Relaxed structures from a DFT study of CH adsorbed on Ir(111) precovered with 3.9 C per nm²

They can include metastable forms and reference structures, such as a clean host or a free molecule. Learned potentials proposed many of the starting structures, and made any amorphous part.

A slab (C5HIr96), relaxed in rev-vdW-DF2 with the first 64 atoms held:
102
Lattice="10.9144 0 0 -5.4572 9.4522 0 0 0 27.5" pbc="T T F"
Ir 1.364 0.788 6
Ir 4.093 0.788 6
Ir 6.822 0.788 6
Ir 9.55 0.788 6
Ir 0 3.151 6
Ir 2.729 3.151 6
Ir 5.457 3.151 6
Ir 8.186 3.151 6
Ir -1.364 5.514 6
Ir 1.364 5.514 6
Ir 4.093 5.514 6
Ir 6.822 5.514 6
Ir -2.729 7.877 6
Ir 0 7.877 6
Ir 2.729 7.877 6
Ir 5.457 7.877 6
Ir 0 0 8.228
Ir 2.729 0 8.228
Ir 5.457 0 8.228
Ir 8.186 0 8.228
Ir -1.364 2.363 8.228
Ir 1.364 2.363 8.228
Ir 4.093 2.363 8.228
Ir 6.822 2.363 8.228
Ir -2.729 4.726 8.228
Ir 0 4.726 8.228
Ir 2.729 4.726 8.228
Ir 5.457 4.726 8.228
Ir -4.093 7.089 8.228
Ir -1.364 7.089 8.228
Ir 1.364 7.089 8.228
Ir 4.093 7.089 8.228
Ir 0 1.575 10.456
Ir 2.729 1.575 10.456
Ir 5.457 1.575 10.456
Ir 8.186 1.575 10.456
Ir -1.364 3.938 10.456
Ir 1.364 3.938 10.456
Ir 4.093 3.938 10.456
Ir 6.822 3.938 10.456
Ir -2.729 6.301 10.456
Ir 0 6.301 10.456
Ir 2.729 6.301 10.456
Ir 5.457 6.301 10.456
Ir -4.093 8.665 10.456
Ir -1.364 8.665 10.456
Ir 1.364 8.665 10.456
Ir 4.093 8.665 10.456
Ir 1.364 0.788 12.684
Ir 4.093 0.788 12.684
Ir 6.822 0.788 12.684
Ir 9.55 0.788 12.684
Ir 0 3.151 12.684
Ir 2.729 3.151 12.684
Ir 5.457 3.151 12.684
Ir 8.186 3.151 12.684
Ir -1.364 5.514 12.684
Ir 1.364 5.514 12.684
Ir 4.093 5.514 12.684
Ir 6.822 5.514 12.684
Ir -2.729 7.877 12.684
Ir 0 7.877 12.684
Ir 2.729 7.877 12.684
Ir 5.457 7.877 12.684
Ir 8.191 0.006 14.901
Ir -1.36 2.359 14.912
Ir 1.369 2.352 14.916
Ir 4.109 2.356 14.868
Ir 6.824 2.368 14.867
Ir -2.707 4.728 14.927
Ir 0.005 4.734 14.871
Ir 2.727 4.735 14.904
Ir 5.466 4.716 14.909
Ir -4.087 7.097 14.888
Ir -1.36 7.078 14.882
Ir 1.349 7.08 14.893
Ir 4.111 7.085 14.916
Ir -5.454 9.447 14.861
Ir -2.728 9.445 14.915
Ir 0.02 9.441 14.928
Ir 8.211 1.543 17.137
Ir 0.024 1.595 17.144
Ir 2.806 1.614 17.084
Ir -1.371 3.894 17.143
Ir -4.067 8.634 17.13
Ir 1.413 8.608 17.069
Ir 5.415 1.552 17.156
Ir 1.43 3.87 17.155
Ir 4.061 3.939 17.191
Ir 6.849 3.975 17.176
Ir 5.468 6.244 17.193
Ir -2.809 6.288 17.161
Ir 0.053 6.316 17.247
Ir 2.771 6.328 17.193
Ir -1.369 8.741 17.158
Ir 4.04 8.651 17.168
C 6.835 2.348 18.23
C -1.46 7.158 18.235
C 5.463 9.439 18.221
C 0.032 4.582 18.253
C 4.095 5.496 18.462
H 4.098 5.487 19.559

A slab (C5HIr96), relaxed in rev-vdW-DF2 with the first 64 atoms held:
102
Lattice="10.9144 0 0 -5.4572 9.4522 0 0 0 27.5" pbc="T T F"
Ir 1.364 0.788 6
Ir 4.093 0.788 6
Ir 6.822 0.788 6
Ir 9.55 0.788 6
Ir 0 3.151 6
Ir 2.729 3.151 6
Ir 5.457 3.151 6
Ir 8.186 3.151 6
Ir -1.364 5.514 6
Ir 1.364 5.514 6
Ir 4.093 5.514 6
Ir 6.822 5.514 6
Ir -2.729 7.877 6
Ir 0 7.877 6
Ir 2.729 7.877 6
Ir 5.457 7.877 6
Ir 0 0 8.228
Ir 2.729 0 8.228
Ir 5.457 0 8.228
Ir 8.186 0 8.228
Ir -1.364 2.363 8.228
Ir 1.364 2.363 8.228
Ir 4.093 2.363 8.228
Ir 6.822 2.363 8.228
Ir -2.729 4.726 8.228
Ir 0 4.726 8.228
Ir 2.729 4.726 8.228
Ir 5.457 4.726 8.228
Ir -4.093 7.089 8.228
Ir -1.364 7.089 8.228
Ir 1.364 7.089 8.228
Ir 4.093 7.089 8.228
Ir 0 1.575 10.456
Ir 2.729 1.575 10.456
Ir 5.457 1.575 10.456
Ir 8.186 1.575 10.456
Ir -1.364 3.938 10.456
Ir 1.364 3.938 10.456
Ir 4.093 3.938 10.456
Ir 6.822 3.938 10.456
Ir -2.729 6.301 10.456
Ir 0 6.301 10.456
Ir 2.729 6.301 10.456
Ir 5.457 6.301 10.456
Ir -4.093 8.665 10.456
Ir -1.364 8.665 10.456
Ir 1.364 8.665 10.456
Ir 4.093 8.665 10.456
Ir 1.364 0.788 12.684
Ir 4.093 0.788 12.684
Ir 6.822 0.788 12.684
Ir 9.55 0.788 12.684
Ir 0 3.151 12.684
Ir 2.729 3.151 12.684
Ir 5.457 3.151 12.684
Ir 8.186 3.151 12.684
Ir -1.364 5.514 12.684
Ir 1.364 5.514 12.684
Ir 4.093 5.514 12.684
Ir 6.822 5.514 12.684
Ir -2.729 7.877 12.684
Ir 0 7.877 12.684
Ir 2.729 7.877 12.684
Ir 5.457 7.877 12.684
Ir 5.471 0.007 14.905
Ir -1.347 2.353 14.922
Ir 1.376 2.37 14.898
Ir 4.097 2.363 14.862
Ir 6.819 2.357 14.893
Ir -2.725 4.732 14.893
Ir 0.007 4.725 14.863
Ir 2.731 4.723 14.913
Ir 5.461 4.724 14.941
Ir -4.091 7.086 14.863
Ir -1.363 7.074 14.905
Ir 1.373 7.084 14.9
Ir 4.097 7.088 14.913
Ir -2.71 9.441 14.921
Ir 2.733 9.447 14.863
Ir 5.457 9.438 14.898
Ir 0.053 1.545 17.071
Ir 5.494 1.561 17.137
Ir 1.371 3.898 17.134
Ir 6.898 3.894 17.075
Ir -2.698 6.277 17.137
Ir -1.31 8.633 17.068
Ir 4.132 8.679 17.135
Ir 2.688 1.539 17.162
Ir 8.19 1.632 17.167
Ir -1.411 3.906 17.167
Ir 2.764 6.281 17.168
Ir 0.017 6.353 17.157
Ir 1.328 8.624 17.157
Ir -4.082 8.718 17.162
Ir 4.105 3.96 17.29
Ir 5.445 6.28 17.291
C 0.012 4.717 18.223
C 2.742 9.446 18.224
C 4.104 2.244 18.271
C -3.985 7.139 18.271
C 4.017 5.556 18.526
H 3.981 5.577 19.621

A slab (C5HIr96), relaxed in rev-vdW-DF2 with the first 64 atoms held:
102
Lattice="10.9144 0 0 -5.4572 9.4522 0 0 0 27.5" pbc="T T F"
Ir 1.364 0.788 6
Ir 4.093 0.788 6
Ir 6.822 0.788 6
Ir 9.55 0.788 6
Ir 0 3.151 6
Ir 2.729 3.151 6
Ir 5.457 3.151 6
Ir 8.186 3.151 6
Ir -1.364 5.514 6
Ir 1.364 5.514 6
Ir 4.093 5.514 6
Ir 6.822 5.514 6
Ir -2.729 7.877 6
Ir 0 7.877 6
Ir 2.729 7.877 6
Ir 5.457 7.877 6
Ir 0 0 8.228
Ir 2.729 0 8.228
Ir 5.457 0 8.228
Ir 8.186 0 8.228
Ir -1.364 2.363 8.228
Ir 1.364 2.363 8.228
Ir 4.093 2.363 8.228
Ir 6.822 2.363 8.228
Ir -2.729 4.726 8.228
Ir 0 4.726 8.228
Ir 2.729 4.726 8.228
Ir 5.457 4.726 8.228
Ir -4.093 7.089 8.228
Ir -1.364 7.089 8.228
Ir 1.364 7.089 8.228
Ir 4.093 7.089 8.228
Ir 0 1.575 10.456
Ir 2.729 1.575 10.456
Ir 5.457 1.575 10.456
Ir 8.186 1.575 10.456
Ir -1.364 3.938 10.456
Ir 1.364 3.938 10.456
Ir 4.093 3.938 10.456
Ir 6.822 3.938 10.456
Ir -2.729 6.301 10.456
Ir 0 6.301 10.456
Ir 2.729 6.301 10.456
Ir 5.457 6.301 10.456
Ir -4.093 8.665 10.456
Ir -1.364 8.665 10.456
Ir 1.364 8.665 10.456
Ir 4.093 8.665 10.456
Ir 1.364 0.788 12.684
Ir 4.093 0.788 12.684
Ir 6.822 0.788 12.684
Ir 9.55 0.788 12.684
Ir 0 3.151 12.684
Ir 2.729 3.151 12.684
Ir 5.457 3.151 12.684
Ir 8.186 3.151 12.684
Ir -1.364 5.514 12.684
Ir 1.364 5.514 12.684
Ir 4.093 5.514 12.684
Ir 6.822 5.514 12.684
Ir -2.729 7.877 12.684
Ir 0 7.877 12.684
Ir 2.729 7.877 12.684
Ir 5.457 7.877 12.684
Ir 0.008 0.01 14.908
Ir 2.734 0.004 14.863
Ir 5.455 0.007 14.887
Ir 8.188 0.002 14.893
Ir 4.088 2.348 14.918
Ir 1.381 2.359 14.898
Ir 6.832 2.361 14.893
Ir 9.545 2.368 14.893
Ir 0.006 4.728 14.912
Ir 2.732 4.72 14.878
Ir 5.457 4.723 14.918
Ir 8.184 4.721 14.869
Ir -4.078 7.085 14.897
Ir -1.362 7.097 14.916
Ir 1.366 7.084 14.888
Ir 4.096 7.08 14.89
Ir 2.706 1.597 17.141
Ir -1.309 3.937 17.146
Ir -2.724 6.337 17.128
Ir 0.023 6.311 17.054
Ir 5.457 6.339 17.064
Ir 2.743 6.382 17.148
Ir 0.006 1.611 17.204
Ir 5.509 1.601 17.162
Ir 8.184 1.563 17.202
Ir 1.316 3.902 17.16
Ir 4.153 3.896 17.159
Ir 6.779 3.891 17.155
Ir -4.121 8.61 17.152
Ir 1.386 8.627 17.166
Ir 4.115 8.612 17.217
Ir -1.311 8.635 17.261
C -2.716 4.731 18.207
C 2.741 4.739 18.188
C 2.643 0.028 18.255
C 9.55 0.786 18.319
C 5.584 0.052 18.436
H 5.598 0.073 19.533

A slab (C4Ir96), relaxed in rev-vdW-DF2 with the first 64 atoms held:
100
Lattice="10.9144 0 0 -5.4572 9.4522 0 0 0 27.5" pbc="T T F"
Ir 1.364 0.788 6
Ir 4.093 0.788 6
Ir 6.822 0.788 6
Ir 9.55 0.788 6
Ir 0 3.151 6
Ir 2.729 3.151 6
Ir 5.457 3.151 6
Ir 8.186 3.151 6
Ir -1.364 5.514 6
Ir 1.364 5.514 6
Ir 4.093 5.514 6
Ir 6.822 5.514 6
Ir -2.729 7.877 6
Ir 0 7.877 6
Ir 2.729 7.877 6
Ir 5.457 7.877 6
Ir 0 0 8.228
Ir 2.729 0 8.228
Ir 5.457 0 8.228
Ir 8.186 0 8.228
Ir -1.364 2.363 8.228
Ir 1.364 2.363 8.228
Ir 4.093 2.363 8.228
Ir 6.822 2.363 8.228
Ir -2.729 4.726 8.228
Ir 0 4.726 8.228
Ir 2.729 4.726 8.228
Ir 5.457 4.726 8.228
Ir -4.093 7.089 8.228
Ir -1.364 7.089 8.228
Ir 1.364 7.089 8.228
Ir 4.093 7.089 8.228
Ir 0 1.575 10.456
Ir 2.729 1.575 10.456
Ir 5.457 1.575 10.456
Ir 8.186 1.575 10.456
Ir -1.364 3.938 10.456
Ir 1.364 3.938 10.456
Ir 4.093 3.938 10.456
Ir 6.822 3.938 10.456
Ir -2.729 6.301 10.456
Ir 0 6.301 10.456
Ir 2.729 6.301 10.456
Ir 5.457 6.301 10.456
Ir -4.093 8.665 10.456
Ir -1.364 8.665 10.456
Ir 1.364 8.665 10.456
Ir 4.093 8.665 10.456
Ir 1.364 0.788 12.684
Ir 4.093 0.788 12.684
Ir 6.822 0.788 12.684
Ir 9.55 0.788 12.684
Ir 0 3.151 12.684
Ir 2.729 3.151 12.684
Ir 5.457 3.151 12.684
Ir 8.186 3.151 12.684
Ir -1.364 5.514 12.684
Ir 1.364 5.514 12.684
Ir 4.093 5.514 12.684
Ir 6.822 5.514 12.684
Ir -2.729 7.877 12.684
Ir 0 7.877 12.684
Ir 2.729 7.877 12.684
Ir 5.457 7.877 12.684
Ir 0.003 0.001 14.862
Ir 8.192 0.011 14.904
Ir -1.362 2.358 14.916
Ir 1.361 2.352 14.917
Ir 4.108 2.36 14.889
Ir 6.828 2.365 14.867
Ir -2.704 4.723 14.931
Ir -0.001 4.729 14.87
Ir 2.721 4.726 14.892
Ir 5.473 4.716 14.896
Ir -4.087 7.095 14.904
Ir -1.361 7.079 14.878
Ir 1.35 7.073 14.909
Ir 4.108 7.095 14.903
Ir -2.729 9.446 14.908
Ir 0.018 9.44 14.922
Ir 8.207 1.548 17.141
Ir 0.014 1.589 17.145
Ir 2.793 1.599 17.09
Ir -1.368 3.893 17.147
Ir 4.072 3.958 17.074
Ir 5.449 6.241 17.084
Ir 2.772 6.306 17.077
Ir -4.062 8.64 17.133
Ir 1.401 8.621 17.071
Ir 5.408 1.547 17.157
Ir 1.46 3.88 17.151
Ir 6.82 3.998 17.169
Ir -2.803 6.294 17.169
Ir 4.031 8.613 17.166
Ir -1.369 8.736 17.162
Ir 0.05 6.316 17.254
C 6.821 2.358 18.217
C 0.043 4.584 18.244
C -1.457 7.158 18.249
C 5.457 9.421 18.211
